Relaxed structures from a DFT study of the etch step (*N)2(*NH)Si(NH2) + HF(g) + NH3(g) → (*N)2(*NH)SiF + NH3(g) + NH3(g) (HF replacing NH2, with NH3 as the proton's relay) on β-Si3N4(0001) with 6.0 NH2 and 6.0 NH per nm²

They can include metastable forms and reference structures, such as a clean host or a free molecule. Learned potentials proposed many of the starting structures, and made any amorphous part.

A slab (FH49N70Si45), relaxed in r2SCAN+rVV10 with the first 60 atoms held:
165
Lattice="13.1581 0 0 -6.5791 11.3953 0 0 0 25" pbc="T T F"
H 10.907 0.976 6
H 6.859 1.361 6
H 1.971 1.461 6
H 4.328 4.775 6
H 0.28 5.159 6
H 8.55 5.26 6
H -2.251 8.573 6
H 6.859 8.958 6
H 1.971 9.058 6
H 4.546 1.866 6.36
H -0.657 2.727 6.36
H 9.269 3.005 6.359
H -2.033 5.664 6.36
H 5.922 6.525 6.36
H 2.689 6.803 6.359
H 4.546 9.463 6.36
H -0.657 10.323 6.36
H -3.89 10.602 6.359
N 8.772 0 7.197
Si 10.487 0.212 7.197
Si 7.731 1.379 7.197
Si 1.52 2.207 7.197
N -0.203 2.392 7.197
N 4.609 2.426 7.197
N 8.752 2.779 7.197
N 2.193 3.798 7.197
Si 3.908 4.011 7.197
Si 1.152 5.177 7.197
Si 8.099 6.006 7.197
N -1.97 6.225 7.197
N 6.376 6.191 7.197
N 2.173 6.577 7.197
N -4.386 7.597 7.197
Si -2.672 7.809 7.197
Si 7.731 8.975 7.197
Si 1.52 9.804 7.197
N -0.203 9.989 7.197
N 4.609 10.023 7.197
N -4.406 10.375 7.197
N 4.386 0 8.649
N 10.985 1.02 8.649
N 1.97 1.372 8.649
N 6.783 1.406 8.649
Si 5.059 1.591 8.649
Si -1.152 2.42 8.649
Si 9.251 3.586 8.649
N -2.193 3.799 8.649
N 4.406 4.818 8.649
N 0.203 5.205 8.649
N 8.549 5.171 8.649
Si -1.52 5.389 8.649
Si 5.427 6.218 8.649
Si 2.672 7.384 8.649
N 4.386 7.597 8.649
N -2.173 8.617 8.649
N 1.97 8.969 8.649
N 6.782 9.003 8.649
Si 5.059 9.188 8.649
Si -1.152 10.017 8.649
Si -3.908 11.183 8.649
N 8.775 0 10.132
Si 10.496 0.201 10.104
Si 7.738 1.387 10.101
Si 1.505 2.207 10.101
N -0.221 2.392 10.095
N 4.619 2.413 10.095
N 8.76 2.791 10.095
N 2.192 3.797 10.125
Si 3.913 3.998 10.101
Si 1.159 5.188 10.103
Si 8.085 6.01 10.1
N -1.963 6.211 10.095
N 6.36 6.191 10.095
N 2.18 6.592 10.096
N -4.386 7.598 10.13
Si -2.665 7.797 10.102
Si 7.738 8.988 10.102
Si 1.507 9.805 10.103
N -0.218 9.989 10.095
N 4.619 10.01 10.095
N -4.397 10.387 10.093
Si 9.247 3.608 11.547
N 4.387 0.001 11.65
N 10.994 1 11.564
N 1.948 1.37 11.551
N 6.797 1.414 11.556
Si 5.075 1.59 11.559
Si -1.161 2.409 11.558
N 4.408 4.802 11.553
N 0.218 5.218 11.555
N 8.536 5.181 11.553
Si -1.499 5.388 11.557
Si 5.412 6.204 11.555
Si 2.663 7.399 11.56
N -2.169 8.6 11.556
N 1.954 8.976 11.557
N 6.795 9.015 11.557
Si 5.074 9.181 11.556
Si -1.162 10.005 11.556
Si -3.91 11.197 11.554
N -2.193 3.8 11.654
N 4.384 7.595 11.651
N -0.158 2.434 12.948
N 4.57 2.458 12.94
N 8.732 2.734 12.926
N 6.42 6.209 12.936
N -2.013 6.256 12.937
N 2.158 6.533 12.944
N -0.157 10.012 12.939
N 4.565 10.047 12.938
N -4.398 10.313 12.934
Si 10.474 0.217 13.028
Si 7.719 1.359 13.022
Si 1.546 2.208 13.016
Si 3.894 4.028 13.019
Si 1.142 5.162 13.028
Si 8.114 6.007 13.016
Si -2.681 7.825 13.019
Si 7.724 8.957 13.019
Si 1.537 9.803 13.024
N 8.771 0.001 13.188
N 2.191 3.799 13.158
N 8.772 7.594 13.189
H 4.136 1.832 13.621
H -0.437 3.2 13.567
H -2.391 5.62 13.636
H 2.907 6.496 13.635
H 6.07 6.87 13.627
H 4.151 9.414 13.622
H -3.634 10.259 13.608
H -0.504 10.681 13.625
H 9.405 2.85 13.672
N 6.734 1.3 14.434
N 2.135 1.378 14.406
H 11.803 1.604 14.355
N 4.313 4.93 14.43
N 0.15 5.051 14.427
N 8.653 5.168 14.438
N -2.245 8.729 14.429
N 6.726 8.895 14.428
N 2.104 8.982 14.433
H 1.857 0.41 14.485
N 11.003 0.991 14.491
H 6.041 2.017 14.587
H 8.21 4.28 14.627
H 5.29 5.115 14.605
H 1.786 8.04 14.603
H -1.263 8.918 14.569
H 6.031 9.613 14.569
H -0.503 5.783 14.653
H 10.29 1.453 15.038
H 0.512 4.573 15.242
H 7.18 0.999 15.288
H 1.961 1.891 15.264
H 3.833 4.631 15.269
H 8.641 5.748 15.266
H -2.681 8.402 15.28
H 7.179 8.612 15.285
H 2.108 9.537 15.276
H 12.242 0.419 16.009
H -6.021 11.24 16.454
N -0.176 0.491 16.719
H 0.337 1.902 16.727
F 0.709 2.841 16.682
H 12.606 0.181 17.607

A slab (FH49N70Si45), relaxed in r2SCAN+rVV10 with the first 60 atoms held:
165
Lattice="13.1581 0 0 -6.5791 11.3953 0 0 0 25" pbc="T T F"
H 10.907 0.976 6
H 6.859 1.361 6
H 1.971 1.461 6
H 4.328 4.775 6
H 0.28 5.159 6
H 8.55 5.26 6
H -2.251 8.573 6
H 6.859 8.958 6
H 1.971 9.058 6
H 4.546 1.866 6.36
H -0.657 2.727 6.36
H 9.269 3.005 6.359
H -2.033 5.664 6.36
H 5.922 6.525 6.36
H 2.689 6.803 6.359
H 4.546 9.463 6.36
H -0.657 10.323 6.36
H -3.89 10.602 6.359
N 8.772 0 7.197
Si 10.487 0.212 7.197
Si 7.731 1.379 7.197
Si 1.52 2.207 7.197
N -0.203 2.392 7.197
N 4.609 2.426 7.197
N 8.752 2.779 7.197
N 2.193 3.798 7.197
Si 3.908 4.011 7.197
Si 1.152 5.177 7.197
Si 8.099 6.006 7.197
N -1.97 6.225 7.197
N 6.376 6.191 7.197
N 2.173 6.577 7.197
N -4.386 7.597 7.197
Si -2.672 7.809 7.197
Si 7.731 8.975 7.197
Si 1.52 9.804 7.197
N -0.203 9.989 7.197
N 4.609 10.023 7.197
N -4.406 10.375 7.197
N 4.386 0 8.649
N 10.985 1.02 8.649
N 1.97 1.372 8.649
N 6.783 1.406 8.649
Si 5.059 1.591 8.649
Si -1.152 2.42 8.649
Si 9.251 3.586 8.649
N -2.193 3.799 8.649
N 4.406 4.818 8.649
N 0.203 5.205 8.649
N 8.549 5.171 8.649
Si -1.52 5.389 8.649
Si 5.427 6.218 8.649
Si 2.672 7.384 8.649
N 4.386 7.597 8.649
N -2.173 8.617 8.649
N 1.97 8.969 8.649
N 6.782 9.003 8.649
Si 5.059 9.188 8.649
Si -1.152 10.017 8.649
Si -3.908 11.183 8.649
Si 10.494 0.199 10.101
Si 7.741 1.388 10.1
Si 1.506 2.207 10.103
N -0.22 2.39 10.094
N 4.616 2.414 10.095
N 8.759 2.792 10.094
N 2.191 3.797 10.127
Si 3.911 4.001 10.104
Si 1.159 5.188 10.102
Si 8.084 6.007 10.102
N -1.963 6.212 10.094
N 6.36 6.189 10.096
N 2.181 6.591 10.094
N -4.387 7.597 10.131
Si -2.666 7.797 10.101
Si 7.739 8.989 10.103
Si 1.507 9.804 10.102
N -0.219 9.989 10.095
N 4.619 10.01 10.095
N -4.396 10.39 10.096
N 2.195 11.394 10.129
Si 5.08 1.588 11.55
N 10.988 1.003 11.557
N 1.948 1.375 11.56
N 6.798 1.412 11.554
Si -1.166 2.409 11.553
Si 9.245 3.603 11.554
N 10.963 3.798 11.647
N 4.406 4.8 11.558
N 0.214 5.219 11.556
N 8.531 5.175 11.556
Si -1.504 5.385 11.554
Si 5.414 6.202 11.559
Si 2.671 7.399 11.555
N 4.389 7.597 11.646
N -2.168 8.599 11.556
N 1.953 8.973 11.556
N 6.797 9.022 11.558
Si 5.076 9.183 11.556
Si -1.162 10.004 11.556
Si -3.911 11.2 11.559
N 4.388 0.002 11.654
N -0.161 2.422 12.935
N 4.583 2.47 12.927
N 8.753 2.725 12.937
N -2.021 6.246 12.936
N 6.419 6.208 12.941
N 2.181 6.524 12.935
N -0.156 10.016 12.938
N 4.56 10.048 12.937
N -4.39 10.314 12.945
Si 10.474 0.225 13.018
Si 7.726 1.363 13.016
Si 1.533 2.223 13.022
Si 3.897 4.036 13.035
Si 1.144 5.167 13.02
Si 8.113 6.005 13.021
Si -2.683 7.818 13.016
Si 7.723 8.957 13.022
Si 1.539 9.801 13.022
N 2.193 3.801 13.163
N 8.771 7.595 13.183
N 2.191 11.394 13.187
H 9.504 2.688 13.624
H -0.504 3.094 13.62
H -2.435 5.614 13.621
H 2.935 6.478 13.619
H 6.067 6.864 13.636
H 4.143 9.414 13.619
H -3.606 10.213 13.592
H -0.505 10.681 13.626
H 4.37 1.834 13.685
H 1.889 0.384 14.442
N 10.928 1.122 14.43
N 6.731 1.316 14.438
N 0.164 5.135 14.447
N 8.678 5.175 14.43
N -2.238 8.722 14.424
N 6.721 8.892 14.427
N 2.101 8.973 14.428
H 11.918 1.291 14.548
N 1.904 1.395 14.501
N 4.301 4.898 14.459
H -0.499 5.897 14.509
H 6.183 2.143 14.633
H 8.355 4.227 14.565
H 1.808 8.017 14.57
H -1.254 8.913 14.551
H 6.051 9.637 14.556
H 5.258 5.124 14.676
H 2.706 1.714 15.026
H 10.517 0.765 15.283
H 7.241 1.033 15.265
H 3.725 4.733 15.277
H 0.761 5.117 15.271
H 8.597 5.712 15.283
H -2.655 8.379 15.279
H 7.213 8.685 15.284
H 2.058 9.505 15.285
H 0.691 2.154 15.904
H -0.457 3.309 16.169
N 0.327 2.825 16.596
H 1.427 3.769 16.738
F 2.191 4.456 16.703
H 0.004 2.329 17.416
